Relaxed surfaces of Mn2GaCr3S8 (R-3m)

Miller indices refer to the conventional cell with roughly a = 7.2 Å, c = 17.6 Å. A slab's termination, or an adsorbate's site, needn't be the most stable one. Unless it was free, the lattice is the bulk crystal's, which may come from another functional.

A (11-23) slab (24 Cr, 8 Ga, 16 Mn and 64 S atoms), relaxed in r2SCAN:
112
Lattice="12.4124 0 0 -4.1375 13.736 0 0 0 26.5074" pbc="T T F"
S 4.691 8.858 7.583
S -0.174 5.506 7.743
S 6.88 2.009 7.837
S 4.136 12.134 7.827
S -2.3 12.369 7.753
S 6.042 5.347 7.886
Cr 5.946 10.741 7.854
S 0.99 2.206 8.051
S -1.165 8.983 8.083
Mn 1.872 6.098 8.606
Mn -0.265 13.044 8.618
Ga 0.299 0.119 8.835
Cr 5.497 3.439 8.76
Cr -0.913 3.491 8.79
Ga -1.845 6.819 8.846
Cr 3.153 10.23 8.787
Cr -2.984 10.31 8.818
Mn 6.093 7.425 8.933
Mn 8.282 0.554 8.963
S 9.488 4.744 9.077
S 7.487 11.694 9.301
S 10.549 1.325 9.403
S 8.373 8.22 9.417
S 4.166 1.455 9.549
S 3.299 4.472 9.474
S 1.135 11.365 9.474
S 2.023 8.25 9.584
Cr 2.117 2.521 10.181
Cr -0.02 9.348 10.193
S 0.048 3.589 10.893
S -2.049 10.437 10.92
S 4.009 10.493 10.947
S 1.028 0.505 11.012
S 6.154 3.663 10.969
S -1.112 7.347 11.007
S 7.194 0.289 11.115
S 5.089 7.177 11.132
Mn 8.435 4.432 11.162
Mn 6.258 11.274 11.312
Cr 5.225 1.565 11.731
Cr 11.37 1.585 11.713
Ga 4.209 5.008 11.709
Cr 9.244 8.43 11.722
Ga 2.104 11.882 11.712
Cr 3.102 8.399 11.753
Mn 0.004 5.619 12.187
Mn -2.028 12.491 12.18
S 3.25 2.847 12.307
S 1.132 9.711 12.311
S 9.389 2.688 12.532
S 2.25 6.283 12.543
S 0.207 13.185 12.536
S 8.25 6.418 12.578
S 7.285 9.544 12.574
S 6.216 13.312 12.58
Cr 8.292 0.642 13.243
Cr 6.191 7.487 13.265
S 6.233 1.711 13.929
S 4.129 8.553 13.927
S 3.061 12.321 13.933
S -0.179 1.846 13.964
S 5.094 5.441 13.975
S -2.273 8.68 13.971
S -1.179 5.282 14.2
S -3.198 12.154 14.196
Mn 2.067 2.51 14.32
Mn -0.038 9.374 14.327
Ga 10.275 3.121 14.798
Cr 3.114 6.543 14.794
Cr 9.258 6.564 14.776
Ga 8.241 9.983 14.795
Cr 1.102 13.435 14.786
Cr 7.244 13.466 14.754
Mn 4.088 10.591 15.195
Mn 6.048 3.697 15.345
S 9.394 0.952 15.375
S 7.289 7.84 15.392
S 3.183 0.782 15.5
S 8.329 4.466 15.538
S 1.043 7.624 15.495
S 2.023 4.54 15.614
S -0.017 11.428 15.587
S 6.336 11.372 15.56
Cr -0.046 5.608 16.326
Cr -2.046 12.517 16.314
S -4.09 13.615 16.923
S 11.185 3.657 17.033
S 10.317 6.674 16.958
S 9.211 10.5 17.033
S 3.934 6.804 17.104
S 1.973 13.645 17.091
S 2.859 10.171 17.206
S 4.996 3.386 17.43
Mn 6.201 7.575 17.544
Mn 8.391 0.704 17.574
Ga 3.916 1.31 17.661
Cr 2.984 4.638 17.717
Cr 8.986 4.69 17.748
Ga 1.772 8.01 17.672
Cr 0.917 11.555 17.689
Cr 7.193 11.635 17.72
Mn 0.199 2.031 17.9
Mn -1.801 8.821 17.889
S -0.902 12.882 18.424
S 1.081 5.923 18.456
S 8.442 2.782 18.621
S 7.604 6.12 18.67
S 6.21 9.732 18.68
Cr 4.399 11.125 18.652
S 2.245 2.623 18.764
S 0.233 9.496 18.754
S 5.655 13.007 18.925

A (11-23) slab (24 Cr, 8 Ga, 16 Mn and 64 S atoms), relaxed in r2SCAN with the first 46 atoms held:
112
Lattice="12.4124 0 0 -4.1375 13.736 0 0 0 25.8496" pbc="T T F"
Mn 8.275 4.37 10.683
Mn 6.206 11.238 10.683
Cr 5.172 1.565 11.067
Cr 11.378 1.565 11.067
Ga 4.137 4.999 11.067
Cr 3.103 8.433 11.067
Cr 9.309 8.433 11.067
Ga 2.069 11.867 11.067
Mn 0 5.627 11.452
Mn -2.069 12.495 11.452
S 3.186 2.819 11.666
S 1.118 9.687 11.666
S 9.393 2.669 11.912
S 2.235 6.318 11.875
S 8.275 6.422 11.938
S 7.324 9.537 11.912
S 0.167 13.186 11.875
S 6.206 13.29 11.938
Cr 8.275 0.63 12.596
Cr 6.206 7.498 12.596
S 6.206 1.706 13.254
S -0.167 1.809 13.317
S 5.088 5.459 13.28
S 4.137 8.574 13.254
S -2.235 8.677 13.317
S 3.02 12.327 13.28
S -1.118 5.308 13.526
S -3.186 12.176 13.526
Mn 2.069 2.501 13.74
Mn 0 9.369 13.74
Ga 10.344 3.129 14.124
Cr 3.103 6.563 14.124
Cr 9.309 6.563 14.124
Ga 8.275 9.997 14.124
Cr 1.034 13.431 14.124
Cr 7.241 13.431 14.124
Mn 6.206 3.758 14.509
Mn 4.137 10.626 14.509
S 9.393 0.95 14.722
S 7.324 7.818 14.722
S 8.442 4.449 14.931
S 6.373 11.317 14.931
S 3.186 0.799 14.969
S 2.069 4.553 14.995
S 1.118 7.667 14.969
S 0 11.421 14.995
S -0.267 5.462 7.135
S -2.335 12.33 7.135
S 6.9 2.171 7.223
S 4.831 9.039 7.223
S 5.968 5.445 7.293
S 3.899 12.313 7.293
S 0.858 2.1 7.442
S -1.21 8.968 7.442
Mn 1.767 6.136 7.992
Mn -0.302 13.004 7.992
Cr 5.425 3.505 8.111
Cr 3.357 10.373 8.111
Cr -1.002 3.441 8.188
Ga -1.921 6.798 8.22
Cr -3.071 10.309 8.188
Ga -3.99 13.666 8.22
Mn 8.184 0.635 8.347
Mn 6.115 7.503 8.347
S 9.432 4.709 8.612
S 7.363 11.577 8.612
S 10.461 1.298 8.824
S 3.203 4.482 8.833
S 8.392 8.166 8.824
S 1.135 11.35 8.833
S 4.137 1.455 8.876
S 2.068 8.323 8.876
Cr 2.059 2.487 9.503
Cr -0.01 9.355 9.503
S 0.986 0.489 10.339
S 0.024 3.561 10.253
S 6.054 3.668 10.331
S -1.083 7.357 10.339
S -2.044 10.429 10.253
S 3.986 10.536 10.331
S 7.15 0.308 10.493
S 5.082 7.176 10.493
Cr 0.026 5.627 15.687
Cr -2.042 12.495 15.687
S -1.999 6.752 16.293
S -4.068 13.62 16.293
S 11.284 3.62 16.397
S 9.215 10.488 16.397
S 4.017 6.803 16.502
S 1.949 13.671 16.502
S 4.989 3.325 16.559
S 2.92 10.193 16.559
Mn 8.365 0.8 16.928
Mn 6.297 7.668 16.928
Ga 3.951 1.143 17.117
Cr 3.033 4.66 17.097
Cr 9.276 4.793 17.095
Ga 1.882 8.011 17.117
Cr 0.964 11.528 17.097
Cr 7.207 11.661 17.095
Mn 0.384 2.032 17.231
Mn -1.684 8.9 17.231
S 1.144 5.903 17.854
S -0.925 12.771 17.854
Cr 6.478 4.316 18.017
Cr 4.409 11.184 18.017
S 8.292 2.921 18.108
S 6.223 9.789 18.108
S 2.405 2.609 18.204
S 0.336 9.477 18.204
S 7.721 6.22 18.253
S 5.653 13.088 18.253

A (01-15) slab (24 Cr, 8 Ga, 16 Mn and 64 S atoms), relaxed in r2SCAN with the first 44 atoms held:
112
Lattice="7.1663 0 0 0 23.7757 0 0 0 26.5155" pbc="T T F"
Ga 0 0 11.076
Cr 1.792 5.944 11.076
Cr 5.375 5.944 11.076
Ga 3.583 11.888 11.076
Cr 1.792 17.832 11.076
Cr 5.375 17.832 11.076
Mn 0 9.725 11.455
Mn 3.583 21.613 11.455
S 3.583 7.465 11.664
S 0 19.353 11.664
S 0 7.38 11.852
S 3.583 19.268 11.852
S 1.647 1.59 11.954
S 5.519 1.59 11.954
S 1.936 13.478 11.954
S 5.23 13.478 11.954
Cr 0 3.244 12.606
Cr 3.583 15.132 12.606
S 1.647 4.898 13.258
S 5.519 4.898 13.258
S 1.936 16.786 13.258
S 5.23 16.786 13.258
S 3.583 10.995 13.36
S 0 22.883 13.36
S 0 10.91 13.548
S 3.583 22.798 13.548
Mn 3.583 8.651 13.756
Mn 0 20.539 13.756
Cr 1.792 0.544 14.135
Cr 5.375 0.544 14.135
Ga 0 6.488 14.135
Cr 1.792 12.432 14.135
Cr 5.375 12.432 14.135
Ga 3.583 18.376 14.135
Mn 3.583 4.325 14.514
Mn 0 16.213 14.514
S 0 2.065 14.722
S 3.583 13.953 14.722
S 3.583 1.98 14.91
S 0 13.868 14.91
S 1.647 8.078 15.013
S 5.519 8.078 15.013
S 1.936 19.966 15.013
S 5.23 19.966 15.013
S 4.83 4.127 6.824
S 5.92 16.015 6.824
S 7.127 10.133 7.066
S 3.622 22.021 7.066
S 3.516 9.887 7.44
S 0.067 21.775 7.44
Mn 0.132 8.026 7.946
Mn 3.451 19.914 7.946
Cr 1.726 11.34 8.121
Cr 5.313 11.282 8.148
Cr 1.857 23.228 8.121
Cr 5.436 23.17 8.147
Ga 3.878 5.435 8.249
Ga 6.872 17.323 8.249
S 3.736 1.029 8.583
Mn 5.758 2.903 8.613
S 7.014 12.917 8.583
Mn 4.991 14.791 8.612
S 0.015 0.94 8.76
S 2.034 6.872 8.766
S 3.568 12.828 8.76
S 1.549 18.76 8.766
S 5.326 7.127 8.928
S 5.424 19.014 8.928
Cr 3.571 8.665 9.524
Cr 0.012 20.553 9.524
S 1.909 10.267 10.197
S 5.194 10.268 10.237
S 1.674 22.155 10.197
S 5.556 22.156 10.237
S 7.092 4.379 10.431
S 3.592 4.459 10.355
S 3.658 16.267 10.431
S 7.158 16.347 10.355
Mn 3.567 2.046 10.686
Mn 0.016 13.934 10.686
Cr 0.015 9.71 15.711
Cr 3.568 21.598 15.711
S 1.624 11.373 16.325
S 1.96 23.261 16.325
S 7.141 5.564 16.419
S 5.572 11.419 16.355
S 3.608 17.452 16.419
S 5.177 23.307 16.355
S 3.614 5.532 16.562
S 7.135 17.42 16.562
Mn 6.979 3.192 16.937
Mn 3.771 15.08 16.937
Ga 3.548 1.343 17.136
Cr 5.397 7.114 17.11
Mn 3.603 10.39 17.112
Ga 0.035 13.23 17.136
Cr 5.353 19.002 17.11
Mn 7.146 22.277 17.112
Cr 1.776 7.012 17.279
Cr 1.806 18.9 17.279
S 7.157 8.533 17.797
S 3.592 20.421 17.797
S 1.747 2.406 18.149
S 3.649 8.345 18.108
S 1.836 14.294 18.149
S 7.1 20.232 18.108
S 5.029 2.691 18.259
S 5.72 14.579 18.259
Cr 3.138 4.206 18.393
Cr 0.445 16.094 18.394
S 1.959 5.81 19.275
S 1.624 17.698 19.275

A (01-15) slab (24 Cr, 8 Ga, 16 Mn and 64 S atoms), relaxed in r2SCAN with the first 72 atoms held:
112
Lattice="7.1663 0 0 0 23.7757 0 0 0 30.7284" pbc="T T F"
S 0 18.18 11.353
S 1.936 0.502 11.455
S 5.23 0.502 11.455
S 1.647 12.39 11.455
S 5.519 12.39 11.455
Cr 3.583 2.156 12.107
Cr 0 14.044 12.107
S 1.936 3.81 12.759
S 5.23 3.81 12.759
S 1.647 15.698 12.759
S 5.519 15.698 12.759
S 0 9.908 12.861
S 3.583 21.795 12.861
S 3.583 9.822 13.049
S 0 21.71 13.049
Mn 0 7.563 13.258
Mn 3.583 19.451 13.258
Ga 3.583 5.4 13.637
Cr 1.792 11.344 13.637
Cr 5.375 11.344 13.637
Ga 0 17.288 13.637
Cr 1.792 23.232 13.637
Cr 5.375 23.232 13.637
Mn 0 3.237 14.015
Mn 3.583 15.125 14.015
S 3.583 0.978 14.224
S 0 12.865 14.224
S 0 0.892 14.412
S 3.583 12.78 14.412
S 1.936 6.99 14.514
S 5.23 6.99 14.514
S 1.647 18.878 14.514
S 5.519 18.878 14.514
Cr 3.583 8.644 15.166
Cr 0 20.532 15.166
S 1.936 10.298 15.818
S 5.23 10.298 15.818
S 1.647 22.186 15.818
S 5.519 22.186 15.818
S 3.583 4.508 15.92
S 0 16.395 15.92
S 0 4.422 16.108
S 3.583 16.31 16.108
Mn 3.583 2.163 16.317
Mn 0 14.051 16.317
Ga 0 0 16.695
Cr 1.792 5.944 16.695
Cr 5.375 5.944 16.695
Ga 3.583 11.888 16.695
Cr 1.792 17.832 16.695
Cr 5.375 17.832 16.695
Mn 0 9.725 17.074
Mn 3.583 21.613 17.074
S 3.583 7.465 17.283
S 0 19.353 17.283
S 0 7.38 17.471
S 3.583 19.268 17.471
S 1.647 1.59 17.573
S 5.519 1.59 17.573
S 1.936 13.478 17.573
S 5.23 13.478 17.573
Cr 0 3.244 18.225
Cr 3.583 15.132 18.225
S 1.647 4.898 18.877
S 5.519 4.898 18.877
S 1.936 16.786 18.877
S 5.23 16.786 18.877
S 3.583 10.995 18.979
S 0 22.883 18.979
S 0 10.91 19.167
S 3.583 22.798 19.167
Mn 3.583 8.651 19.375
S 2.008 17.692 8.381
S 5.158 17.692 8.381
Mn 0 18.661 8.815
Cr 3.583 19.24 9.216
S 1.911 21.016 9.536
S 5.255 21.016 9.536
S 3.583 15.123 9.901
S 0 15.164 9.987
Cr 1.811 16.603 10.551
Cr 5.355 16.603 10.551
Ga 3.583 22.141 10.612
Mn 0 20.621 10.978
S 3.583 18.164 11.24
Mn 3.583 13.497 11.493
Mn 0 1.745 11.705
Mn 0 15.528 19.022
Cr 1.782 0.571 19.606
Cr 5.385 0.571 19.606
Ga 3.583 18.353 19.627
Ga 0 6.337 19.843
Cr 1.821 12.43 19.784
Cr 5.345 12.43 19.784
Mn 3.583 4.197 20.243
S 0 2.028 20.302
S 3.583 13.96 20.338
S 3.583 1.86 20.514
S 1.636 8.126 20.592
S 5.53 8.126 20.592
S 0 13.837 20.591
Cr 0 9.717 21.303
S 1.722 11.328 21.949
S 5.445 11.328 21.949
S 0 5.581 22.055
S 3.583 5.569 22.148
Cr 1.778 7.045 22.643
Cr 5.388 7.045 22.643
Mn 3.583 10.092 22.733
Ga 0 12.76 22.734
S 0 8.519 23.369
S 3.583 8.152 23.858

A (10-14) slab (18 Cr, 6 Ga, 12 Mn and 48 S atoms), relaxed in r2SCAN with the first 28 atoms held:
84
Lattice="7.1663 0 0 0 20.2785 0 0 0 23.4315" pbc="T T F"
Mn 3.583 1.244 10.749
Mn 0 3.784 10.742
S 1.936 5.165 10.726
S 5.23 5.165 10.726
Cr 1.792 7.584 10.745
Cr 5.375 7.584 10.745
Mn 3.583 11.384 10.749
Mn 0 13.923 10.742
S 1.936 15.304 10.726
S 5.23 15.304 10.726
Cr 1.792 17.723 10.745
Cr 5.375 17.723 10.745
S 1.647 10.003 10.764
S 5.519 10.003 10.764
S 1.647 20.142 10.764
S 5.519 20.142 10.764
S 3.583 7.493 12.375
S 0 7.699 12.372
S 3.583 17.632 12.375
S 0 17.839 12.372
Ga 3.583 5.047 12.539
Cr 0 10.116 12.539
Ga 3.583 15.186 12.539
Cr 0 20.256 12.539
S 0 2.394 12.705
S 3.583 2.6 12.702
S 0 12.533 12.705
S 3.583 12.74 12.702
S 1.981 4.83 7.048
S 5.185 4.83 7.048
S 1.981 14.97 7.048
S 5.185 14.97 7.048
S 1.67 0.225 7.073
S 5.497 0.225 7.073
S 1.67 10.364 7.073
S 5.497 10.364 7.073
Cr 1.784 2.539 7.422
Cr 5.382 2.539 7.422
Cr 1.784 12.678 7.422
Cr 5.382 12.678 7.422
Mn 0 5.719 7.804
Mn 0 15.858 7.804
Mn 3.583 9.583 8.105
Mn 3.583 19.722 8.105
S 0 2.417 8.847
S 3.583 2.67 8.836
Ga 0 10.061 8.779
S 0 12.557 8.847
S 3.583 12.809 8.836
Ga 0 20.2 8.779
Cr 3.583 5.068 8.871
Cr 3.583 15.208 8.871
S 3.583 7.457 9.115
S 0 7.668 9.112
S 3.583 17.596 9.115
S 0 17.807 9.112
S 1.773 0.066 14.188
S 5.393 0.066 14.188
S 1.773 10.205 14.188
S 5.393 10.205 14.188
S 1.831 4.936 14.331
S 5.336 4.936 14.331
S 1.831 15.075 14.331
S 5.336 15.075 14.331
Cr 1.787 2.489 14.382
Cr 5.379 2.489 14.382
Cr 1.787 12.628 14.382
Cr 5.379 12.628 14.382
Mn 3.583 8.603 14.539
Mn 3.583 18.742 14.539
Mn 0 6.615 14.603
Mn 0 16.755 14.603
Ga 0 10.067 15.685
Ga 0 20.206 15.685
Cr 3.583 5.05 15.799
Cr 3.583 15.189 15.799
S 0 2.213 16.04
S 3.583 2.702 15.977
S 0 12.353 16.04
S 3.583 12.841 15.977
S 3.583 7.175 16.403
S 3.583 17.314 16.403
S 0 7.992 16.503
S 0 18.132 16.503

A (11-26) slab (30 Cr, 10 Ga, 20 Mn and 80 S atoms), relaxed in r2SCAN with the first 54 atoms held:
140
Lattice="12.4124 0 0 -4.1375 18.5134 0 0 0 25.6201" pbc="T T F"
S 10.344 9.135 10.954
S 3.971 9.212 11.048
S 2.069 18.392 10.954
S 8.108 18.469 11.048
Cr 3.103 6.95 11.112
Cr 9.309 6.95 11.112
Cr 1.034 16.207 11.112
Cr 7.241 16.207 11.112
S 2.235 4.688 11.176
S 6.373 13.945 11.176
S 8.275 4.765 11.27
S 0 14.022 11.27
Mn 2.069 0.469 11.676
Mn 6.206 9.725 11.676
S 1.118 7.937 12.091
S 5.255 17.194 12.091
Ga 10.344 0.935 12.246
S 5.088 3.413 12.219
Cr 6.206 5.563 12.246
Ga 2.069 10.191 12.246
S 9.226 12.669 12.219
Cr -2.069 14.82 12.246
S 7.324 7.713 12.274
S -0.951 16.97 12.274
S 11.295 3.189 12.401
S 3.02 12.446 12.401
Mn 6.206 1.401 12.816
Mn -2.069 10.658 12.816
S 4.137 6.361 13.222
S 8.275 15.618 13.222
S 10.177 6.438 13.316
S 1.902 15.695 13.316
S 8.442 1.914 13.444
Cr 3.103 4.176 13.38
Cr 9.309 4.176 13.38
S 0.167 11.171 13.444
Cr 1.034 13.433 13.38
Cr 7.241 13.433 13.38
S 2.069 1.991 13.538
S 6.206 11.248 13.538
Mn 0 6.951 13.944
Mn 4.137 16.208 13.944
S 7.324 5.163 14.359
S -0.951 14.42 14.359
S 11.295 0.639 14.487
Cr 0 2.789 14.514
S 1.118 4.939 14.542
Ga 8.275 7.417 14.514
S 3.02 9.895 14.487
Cr 4.137 12.046 14.514
S 5.255 14.196 14.542
Ga 0 16.674 14.514
S 5.088 0.415 14.669
S 9.226 9.672 14.669
S 9.365 4.521 7.278
S 1.291 13.756 7.287
S -3.384 18.498 7.432
S 4.949 9.12 7.461
S 7.392 12.925 7.555
S 3.01 3.864 7.773
S -1.157 8.441 7.763
S 2.963 17.774 7.786
Cr 6.04 11.132 8.044
Cr 1.782 2.084 8.115
Ga 10.212 6.353 8.084
Ga 1.959 15.68 8.058
Mn 6.017 7.417 8.579
S -1.928 11.756 8.642
S -0.324 2.689 8.668
S 4.037 11.887 8.69
S 6.123 2.608 8.753
Mn -2.247 17.085 8.826
Cr 5.32 0.42 8.927
Cr 11.391 0.498 8.941
Cr 9.535 9.597 8.887
Cr 3.121 9.68 8.95
S 2.108 7.542 9
S 8.349 7.536 8.95
Mn 6.997 14.638 8.964
S 0.081 16.788 8.956
S 6.19 16.822 8.96
Mn 8.374 3.407 9.135
Mn 0.273 12.695 9.142
Ga 4.237 3.677 9.743
S 3.221 1.336 9.794
S 7.445 10.611 9.805
Ga 8.74 12.608 9.78
Cr 0.057 8.303 9.927
S 1.132 10.503 9.948
S 9.356 1.234 9.953
S -3.188 15.231 10.028
Cr 4.124 17.582 9.951
S 5.083 5.945 10.126
S -1.06 6.152 10.105
S 3.071 15.413 10.101
Mn 0.056 4.077 10.533
Mn 4.168 13.341 10.537
Mn 4.145 7.816 15.03
Mn 8.257 17.148 15.103
S 10.354 3.606 15.52
S 2.069 12.86 15.505
S 8.093 12.932 15.649
Cr 3.086 1.406 15.701
Cr 9.27 1.418 15.75
S 3.949 3.746 15.737
S 6.405 8.407 15.653
Cr 0.93 10.722 15.726
Cr 7.241 10.662 15.685
S -1.886 17.666 15.663
S -0.012 8.5 15.823
S 4.09 17.744 15.801
Mn 6.289 4.27 16.421
Mn -2.034 13.568 16.404
Ga 1.875 4.298 16.645
Ga 6.255 14.149 16.644
Cr 6.141 0.166 16.692
S 1.024 2.214 16.662
Cr 10.275 9.422 16.691
S 5.246 11.6 16.656
S 9.461 7.139 16.781
S -1.05 11.442 16.82
S 1.133 16.41 16.756
S 7.279 2.165 16.869
Mn 11.045 5.367 16.935
Mn 2.649 14.618 16.99
S 7.444 16.082 17.026
Mn 3.843 9.826 17.228
S 3.547 7.464 17.294
Cr 5.496 17.155 17.546
Cr 7.399 7.721 17.636
Cr 1.336 7.946 17.619
Cr -0.902 17.002 17.646
S 4.113 0.729 17.776
S 10.09 0.746 17.843
S 8.256 9.977 17.766
S 1.688 10.21 17.974
S 0.703 5.666 18.061
S 4.639 14.92 18.133
S 6.469 5.833 18.188
S -1.788 15.065 18.174
